Relaxed point defects in Hf3ZrN2 (C2/m)

Each is one defect in a periodic cell, named by the atoms that it adds and removes. Nearby atoms may have rearranged, and its site needn't be the most stable one. Unless it was free, the lattice is the bulk crystal's, which may come from another functional.

One interstitial He atom (HeHf30N20Zr10), relaxed in r2SCAN with the lattice free:
61
Lattice="-5.9092 -8.1193 -0.0006 5.9092 -8.1193 0.0006 -5.3679 0 9.8716" pbc="T T T"
Hf -1.619 -12.972 0.214
Hf -1.638 -9.735 0.21
Hf 4.251 -8.116 0.212
Hf -1.638 -6.497 0.21
Hf -1.619 -3.259 0.214
N -3.628 -9.731 1.239
N 2.261 -8.116 1.184
N -3.628 -6.501 1.239
N 2.277 -11.399 1.256
N 2.277 -4.832 1.256
Zr 0.239 -8.116 2.247
Zr 0.224 -11.376 2.284
Zr -5.677 -9.731 2.267
Zr -5.677 -6.501 2.267
Zr 0.224 -4.855 2.284
Hf -2.982 -11.357 2.687
Hf 2.929 -9.741 2.7
Hf -2.977 -8.116 2.685
Hf 2.929 -6.49 2.7
Hf -2.982 -4.874 2.687
N -4.98 -11.351 3.757
N 0.933 -9.746 3.751
N -4.976 -8.116 3.759
N 0.933 -6.486 3.751
N -4.98 -4.881 3.757
Hf -1.092 -9.755 4.747
Hf -7.023 -8.116 4.737
Hf -1.092 -6.477 4.747
Hf -1.108 -12.992 4.751
Hf -1.108 -3.239 4.751
Hf -4.322 -12.981 5.137
Hf -4.318 -9.735 5.147
Hf 1.584 -8.116 5.13
Hf -4.318 -6.497 5.147
Hf -4.322 -3.25 5.137
N -0.433 -11.372 6.149
N -6.367 -9.736 6.141
N -0.412 -8.116 6.12
N -6.367 -6.495 6.141
N -0.433 -4.86 6.149
Hf -2.313 -8.116 7.118
Hf -2.442 -11.349 7.227
Hf -8.366 -9.746 7.217
Hf -8.366 -6.485 7.217
Hf -2.442 -4.882 7.227
Zr -5.658 -11.363 7.63
Zr 0.273 -9.757 7.634
Zr -5.744 -8.116 7.58
Zr 0.273 -6.474 7.634
Zr -5.658 -4.868 7.63
He -3.957 -8.116 8.525
N -7.688 -11.354 8.666
N -1.824 -9.707 8.669
N -7.711 -8.116 8.651
N -1.824 -6.525 8.669
N -7.688 -4.877 8.666
Hf -3.763 -13.008 9.694
Hf -9.685 -8.116 9.694
Hf -3.763 -3.224 9.694
Hf -3.763 -9.869 9.776
Hf -3.763 -6.362 9.776

One interstitial Ni atom (Hf36N24NiZr12), relaxed in r2SCAN with the lattice free:
73
Lattice="0 -9.756 0 -5.3818 0 9.8591 -1.1223 0 -19.7391" pbc="T T T"
Hf -2.066 -9.684 -14.985
Hf -2.185 -6.506 -15.011
Hf -2.066 -3.327 -14.985
N -1.512 -8.113 -13.578
N -1.512 -4.898 -13.578
N -1.409 -1.628 -13.557
Hf -3.527 -8.112 -12.529
Hf -3.527 -4.899 -12.529
Hf -3.478 -1.628 -12.41
Zr -0.798 -9.755 -12.093
Zr -0.813 -6.506 -12.115
Zr -0.798 -3.257 -12.093
N -2.868 -9.725 -11.093
N -2.885 -6.506 -11.109
N -2.868 -3.287 -11.093
Hf -4.884 -6.506 -10.085
Hf -4.882 -3.249 -10.085
Hf -4.882 -0.006 -10.085
Hf -2.208 -8.128 -9.672
Hf -2.208 -4.883 -9.672
Hf -2.206 -1.628 -9.649
N -4.194 -8.125 -8.659
N -4.194 -4.886 -8.659
N -4.203 -1.628 -8.649
Zr -6.253 -8.128 -7.64
Zr -6.253 -4.883 -7.64
Zr -6.231 -1.628 -7.643
Hf -3.552 -9.749 -7.23
Hf -3.546 -6.506 -7.227
Hf -3.552 -3.263 -7.23
N -5.529 -6.506 -6.152
N -5.51 -3.245 -6.155
N -5.51 -0.01 -6.155
Hf -1.675 -1.628 -5.157
Hf -1.669 -8.116 -5.146
Hf -1.669 -4.895 -5.146
Hf -4.833 -8.116 -4.747
Hf -4.833 -4.895 -4.747
Hf -4.828 -1.628 -4.736
N -0.974 -6.506 -3.741
N -0.992 -3.245 -3.739
N -0.992 -0.01 -3.739
Hf -2.951 -9.749 -2.663
Hf -2.957 -6.506 -2.666
Hf -2.951 -3.263 -2.663
Zr -0.25 -8.128 -2.253
Zr -0.25 -4.883 -2.253
Zr -0.272 -1.628 -2.25
N -2.309 -8.125 -1.234
N -2.309 -4.886 -1.234
N -2.299 -1.628 -1.244
Hf -4.295 -8.128 -0.221
Hf -4.295 -4.883 -0.221
Hf -4.297 -1.628 -0.244
Hf -1.619 -6.506 0.192
Hf -1.62 -3.249 0.192
Hf -1.62 -0.006 0.192
N -3.634 -9.725 1.2
N -3.617 -6.506 1.216
N -3.634 -3.287 1.2
Zr -5.704 -9.755 2.2
Zr -5.69 -6.506 2.222
Zr -5.704 -3.257 2.2
Hf -3.025 -1.628 2.517
Hf -2.976 -8.112 2.636
Hf -2.976 -4.899 2.636
N -4.991 -8.113 3.685
N -4.991 -4.898 3.685
N -5.094 -1.628 3.664
Ni -2.69 -1.628 4.923
Hf -4.437 -9.684 5.092
Hf -4.318 -6.506 5.118
Hf -4.437 -3.327 5.092

One interstitial C atom (CHf36N24Zr12), relaxed in r2SCAN with the lattice free:
73
Lattice="0 -9.7253 0 -5.3669 0 9.8246 -1.1152 0 -19.6679" pbc="T T T"
Hf -2.158 -0.001 -14.953
Hf -2.198 -6.492 -14.945
Hf -2.198 -3.234 -14.945
N -1.506 -8.106 -13.555
N -1.526 -4.863 -13.557
N -1.506 -1.621 -13.555
Hf -3.5 -8.124 -12.476
Hf -3.524 -4.863 -12.502
Hf -3.5 -1.603 -12.476
C -5.113 -0.001 -12.32
Zr -0.811 -6.485 -12.069
Zr -0.811 -3.241 -12.069
Zr -0.791 -0.001 -12.068
N -2.856 -6.482 -11.054
N -2.856 -3.245 -11.054
N -2.74 -0.001 -10.988
Hf -4.818 -0.001 -10.062
Hf -4.849 -6.471 -10.032
Hf -4.849 -3.256 -10.032
Hf -2.17 -8.096 -9.621
Hf -2.174 -4.863 -9.634
Hf -2.17 -1.631 -9.621
N -4.169 -8.096 -8.622
N -4.178 -4.863 -8.633
N -4.169 -1.63 -8.622
Zr -6.237 -8.105 -7.619
Zr -6.231 -4.863 -7.608
Zr -6.237 -1.621 -7.619
Hf -3.527 -6.48 -7.186
Hf -3.527 -3.247 -7.186
Hf -3.544 -0.001 -7.197
N -5.53 -6.484 -6.12
N -5.53 -3.242 -6.12
N -5.53 -0.001 -6.124
Hf -1.648 -8.094 -5.143
Hf -1.641 -4.863 -5.13
Hf -1.648 -1.632 -5.143
Hf -4.86 -8.099 -4.742
Hf -4.864 -4.863 -4.74
Hf -4.86 -1.627 -4.742
N -1.081 -0.001 -3.8
N -0.969 -6.48 -3.735
N -0.969 -3.246 -3.735
Hf -2.959 -6.485 -2.665
Hf -2.959 -3.242 -2.665
Hf -2.978 -0.001 -2.668
Zr -0.273 -8.131 -2.277
Zr -0.273 -1.596 -2.277
Zr -0.25 -4.863 -2.247
N -2.314 -8.103 -1.234
N -2.3 -4.863 -1.233
N -2.314 -1.623 -1.234
Hf -4.287 -8.101 -0.203
Hf -4.282 -4.863 -0.206
Hf -4.287 -1.625 -0.203
Hf -1.612 -6.491 0.191
Hf -1.612 -3.235 0.191
Hf -1.637 -0.001 0.19
N -3.601 -6.482 1.21
N -3.601 -3.244 1.21
N -3.6 -0.001 1.212
Zr -5.661 -6.479 2.222
Zr -5.661 -3.248 2.222
Zr -5.638 -0.001 2.238
Hf -2.946 -8.105 2.658
Hf -2.956 -4.863 2.651
Hf -2.946 -1.622 2.658
N -4.971 -8.094 3.707
N -4.965 -4.863 3.715
N -4.971 -1.632 3.707
Hf -4.305 -6.473 5.09
Hf -4.305 -3.253 5.09
Hf -4.33 -0.001 5.113

One interstitial F atom (FHf36N24Zr12), relaxed in r2SCAN with the lattice free:
73
Lattice="0 -9.7521 0 -5.3853 0 9.8525 -1.0844 0 -19.7052" pbc="T T T"
Hf -2.174 -6.497 -14.938
Hf -2.206 -3.252 -14.948
Hf -2.174 -0.007 -14.938
N -1.52 -4.879 -13.551
N -1.52 -1.625 -13.551
N -1.498 -8.128 -13.525
Hf -3.509 -4.87 -12.478
Hf -3.509 -1.634 -12.478
Hf -3.443 -8.128 -12.444
Zr -0.794 -6.489 -12.052
Zr -0.822 -3.252 -12.056
Zr -0.794 -0.015 -12.052
N -2.841 -9.738 -11.033
N -2.841 -6.518 -11.033
N -2.871 -3.252 -11.033
Hf -4.858 -6.502 -10.011
Hf -4.845 -3.252 -10.006
Hf -4.858 -0.002 -10.011
Hf -2.188 -8.128 -9.596
Hf -2.194 -4.882 -9.621
Hf -2.194 -1.622 -9.621
N -4.178 -8.128 -8.6
N -4.182 -4.875 -8.597
N -4.182 -1.629 -8.597
Zr -6.225 -8.128 -7.585
Zr -6.24 -4.882 -7.583
Zr -6.24 -1.622 -7.583
Hf -3.54 -6.501 -7.156
Hf -3.548 -3.252 -7.157
Hf -3.54 -0.003 -7.156
N -5.532 -9.751 -6.086
N -5.532 -6.505 -6.086
N -5.542 -3.252 -6.086
Hf -1.646 -8.128 -5.086
Hf -1.666 -4.868 -5.085
Hf -1.666 -1.636 -5.085
Hf -4.865 -8.128 -4.701
Hf -4.873 -4.874 -4.702
Hf -4.873 -1.63 -4.702
N -0.963 -9.736 -3.708
N -0.963 -6.52 -3.708
N -0.989 -3.252 -3.704
Hf -2.982 -6.49 -2.62
Hf -2.968 -3.252 -2.624
Hf -2.982 -0.014 -2.62
Zr -0.274 -4.885 -2.206
Zr -0.274 -1.619 -2.206
Zr -0.367 -8.128 -2.093
N -2.365 -8.128 -1.154
N -2.333 -4.875 -1.184
N -2.333 -1.629 -1.184
Hf -4.317 -8.128 -0.159
Hf -4.318 -4.876 -0.173
Hf -4.318 -1.628 -0.173
Hf -1.645 -3.252 0.24
Hf -1.656 -6.495 0.255
Hf -1.656 -0.009 0.255
N -3.642 -3.252 1.244
N -3.647 -6.498 1.255
N -3.647 -0.006 1.255
Zr -5.695 -9.75 2.253
Zr -5.695 -6.506 2.253
Zr -5.7 -3.252 2.264
Hf -2.999 -8.128 2.709
Hf -2.996 -4.869 2.675
Hf -2.996 -1.635 2.675
N -5.016 -4.844 3.726
N -5.016 -1.66 3.726
N -5.001 -8.128 3.786
Hf -4.319 -6.381 5.08
Hf -4.344 -3.252 5.143
Hf -4.319 -0.123 5.08
F -4.19 -8.128 6.287

One interstitial O atom (Hf36N24OZr12), relaxed in r2SCAN with the lattice free:
73
Lattice="0 -9.7142 0 -5.3561 0 9.8414 -1.1077 0 -19.6988" pbc="T T T"
Hf -2.156 -6.476 -14.972
Hf -2.156 -3.243 -14.972
Hf -2.155 -0.002 -14.977
N -1.491 -8.105 -13.591
N -1.484 -4.86 -13.57
N -1.491 -1.614 -13.591
Hf -3.496 -8.09 -12.524
Hf -3.479 -4.86 -12.509
Hf -3.496 -1.629 -12.524
Zr -0.787 -6.485 -12.099
Zr -0.787 -3.234 -12.099
Zr -0.809 -0.002 -12.105
N -2.835 -6.479 -11.066
N -2.835 -3.24 -11.066
N -2.898 -0.002 -11.122
Hf -4.816 -6.481 -10.056
Hf -4.816 -3.238 -10.056
Hf -4.824 -0.002 -10.063
Hf -2.138 -8.118 -9.67
Hf -2.138 -1.601 -9.67
Hf -2.151 -4.86 -9.646
N -4.132 -8.094 -8.65
N -4.132 -1.625 -8.65
N -4.13 -4.86 -8.636
Zr -6.18 -8.095 -7.621
Zr -6.185 -4.86 -7.616
Zr -6.18 -1.624 -7.621
Hf -3.486 -6.479 -7.2
Hf -3.486 -3.24 -7.2
Hf -3.485 -0.002 -7.204
N -5.481 -6.479 -6.13
N -5.481 -3.24 -6.13
N -5.475 -0.002 -6.138
Hf -1.617 -8.097 -5.099
Hf -1.615 -4.86 -5.107
Hf -1.617 -1.622 -5.099
Hf -4.809 -8.097 -4.748
Hf -4.811 -4.86 -4.739
Hf -4.809 -1.622 -4.748
N -0.945 -6.479 -3.717
N -0.945 -3.24 -3.717
N -0.952 -0.002 -3.709
Hf -2.94 -6.479 -2.646
Hf -2.94 -3.24 -2.646
Hf -2.941 -0.002 -2.643
Zr -0.246 -8.095 -2.225
Zr -0.241 -4.86 -2.23
Zr -0.246 -1.624 -2.225
N -2.294 -8.094 -1.196
N -2.296 -4.86 -1.21
N -2.294 -1.625 -1.196
Hf -4.288 -8.118 -0.176
Hf -4.275 -4.86 -0.201
Hf -4.288 -1.601 -0.176
O -5.891 -0.002 -0.003
Hf -1.61 -6.481 0.209
Hf -1.61 -3.238 0.209
Hf -1.602 -0.002 0.216
N -3.592 -6.479 1.219
N -3.592 -3.24 1.219
N -3.529 -0.002 1.276
Zr -5.639 -6.485 2.252
Zr -5.639 -3.234 2.252
Zr -5.617 -0.002 2.258
Hf -2.93 -8.09 2.678
Hf -2.947 -4.86 2.663
Hf -2.93 -1.629 2.678
N -4.935 -8.105 3.745
N -4.942 -4.86 3.724
N -4.936 -1.614 3.745
Hf -4.27 -6.476 5.125
Hf -4.27 -3.243 5.125
Hf -4.271 -0.002 5.13

One interstitial B atom (BHf36N24Zr12), relaxed in r2SCAN with the lattice free:
73
Lattice="0 -9.7342 0 -5.3731 0 9.839 -1.1145 0 -19.6956" pbc="T T T"
Hf -2.198 -6.495 -14.97
Hf -2.198 -3.24 -14.97
Hf -2.156 -0.001 -14.98
N -1.502 -8.119 -13.581
N -1.521 -4.868 -13.58
N -1.502 -1.616 -13.581
Hf -3.469 -8.097 -12.498
Hf -3.528 -4.868 -12.521
Hf -3.469 -1.639 -12.498
B -5.115 -0.001 -12.344
Zr -0.805 -6.485 -12.088
Zr -0.805 -3.25 -12.088
Zr -0.788 -0.001 -12.084
N -2.857 -6.486 -11.059
N -2.857 -3.25 -11.059
N -2.745 -0.001 -11.007
Hf -4.848 -6.474 -10.041
Hf -4.848 -3.261 -10.041
Hf -4.82 -0.001 -10.034
Hf -2.171 -8.106 -9.636
Hf -2.172 -4.868 -9.649
Hf -2.171 -1.629 -9.636
N -4.168 -8.096 -8.633
N -4.181 -4.868 -8.643
N -4.168 -1.639 -8.633
Zr -6.239 -8.113 -7.63
Zr -6.237 -4.868 -7.621
Zr -6.239 -1.622 -7.63
Hf -3.533 -6.486 -7.196
Hf -3.533 -3.249 -7.196
Hf -3.545 -0.001 -7.198
N -5.531 -6.489 -6.13
N -5.531 -3.247 -6.13
N -5.536 -0.001 -6.133
Hf -1.65 -8.104 -5.148
Hf -1.645 -4.868 -5.133
Hf -1.65 -1.631 -5.148
Hf -4.865 -8.105 -4.752
Hf -4.865 -1.63 -4.752
Hf -4.869 -4.868 -4.749
N -1.082 -0.001 -3.804
N -0.97 -6.485 -3.749
N -0.97 -3.25 -3.749
Hf -2.967 -6.486 -2.666
Hf -2.967 -3.25 -2.666
Hf -2.981 -0.001 -2.67
Zr -0.3 -8.109 -2.273
Zr -0.3 -1.627 -2.273
Zr -0.248 -4.868 -2.246
N -2.325 -8.116 -1.229
N -2.305 -4.868 -1.23
N -2.325 -1.62 -1.229
Hf -4.292 -8.108 -0.199
Hf -4.287 -4.868 -0.204
Hf -4.292 -1.628 -0.199
Hf -1.617 -6.496 0.196
Hf -1.617 -3.24 0.196
Hf -1.641 -0.001 0.197
N -3.608 -6.487 1.212
N -3.608 -3.248 1.212
N -3.605 -0.001 1.214
Zr -5.664 -6.486 2.226
Zr -5.664 -3.249 2.226
Zr -5.647 -0.001 2.233
Hf -2.95 -8.112 2.662
Hf -2.963 -4.868 2.655
Hf -2.95 -1.623 2.662
N -4.982 -8.093 3.713
N -4.971 -4.868 3.72
N -4.982 -1.643 3.713
Hf -4.311 -6.476 5.092
Hf -4.311 -3.259 5.092
Hf -4.338 -0.001 5.072

One interstitial S atom (Hf36N24SZr12), relaxed in r2SCAN with the lattice free:
73
Lattice="0 -9.7351 0 -5.3661 0 9.8798 -1.144 0 -19.794" pbc="T T T"
Hf -2.215 -9.709 -15.079
Hf -2.215 -6.476 -15.079
Hf -2.208 -3.225 -15.109
N -1.54 -8.092 -13.66
N -1.566 -4.863 -13.714
N -1.566 -1.587 -13.714
Hf -3.559 -8.092 -12.61
Hf -3.589 -4.861 -12.644
Hf -3.589 -1.589 -12.644
Zr -0.922 -3.225 -12.327
Zr -0.844 -9.709 -12.206
Zr -0.844 -6.476 -12.206
N -3.053 -3.225 -11.266
N -2.923 -9.697 -11.186
N -2.923 -6.487 -11.186
Hf -4.927 -3.225 -10.158
Hf -4.925 -9.696 -10.145
Hf -4.925 -6.488 -10.145
S -0.586 -3.225 -9.928
Hf -2.325 -4.915 -9.777
Hf -2.325 -1.535 -9.777
Hf -2.216 -8.092 -9.727
N -4.216 -8.092 -8.714
N -4.233 -4.848 -8.727
N -4.233 -1.602 -8.727
Zr -6.251 -8.092 -7.674
Zr -6.247 -4.857 -7.682
Zr -6.247 -1.593 -7.682
Hf -3.542 -9.715 -7.272
Hf -3.542 -6.469 -7.272
Hf -3.564 -3.225 -7.262
N -5.549 -9.712 -6.198
N -5.549 -6.473 -6.198
N -5.532 -3.225 -6.217
Hf -1.668 -8.092 -5.174
Hf -1.68 -4.849 -5.162
Hf -1.68 -1.6 -5.162
Hf -4.871 -8.092 -4.802
Hf -4.858 -4.849 -4.814
Hf -4.858 -1.6 -4.814
N -0.99 -9.712 -3.777
N -0.99 -6.473 -3.777
N -1.007 -3.225 -3.758
Hf -2.996 -9.715 -2.703
Hf -2.996 -6.469 -2.703
Hf -2.975 -3.225 -2.713
Zr -0.287 -8.092 -2.301
Zr -0.291 -4.857 -2.294
Zr -0.291 -1.593 -2.294
N -2.323 -8.092 -1.261
N -2.305 -4.848 -1.248
N -2.305 -1.602 -1.248
Hf -4.323 -8.092 -0.249
Hf -4.213 -4.915 -0.198
Hf -4.213 -1.535 -0.198
Hf -1.614 -9.696 0.17
Hf -1.614 -6.488 0.17
Hf -1.612 -3.225 0.182
N -3.616 -9.697 1.21
N -3.616 -6.487 1.21
N -3.486 -3.225 1.291
Zr -5.694 -9.709 2.231
Zr -5.694 -6.476 2.231
Zr -5.617 -3.225 2.352
Hf -2.98 -8.092 2.634
Hf -2.949 -4.861 2.668
Hf -2.949 -1.589 2.668
N -4.999 -8.092 3.685
N -4.973 -4.863 3.738
N -4.973 -1.587 3.738
Hf -4.324 -9.708 5.103
Hf -4.324 -6.476 5.103
Hf -4.33 -3.225 5.134
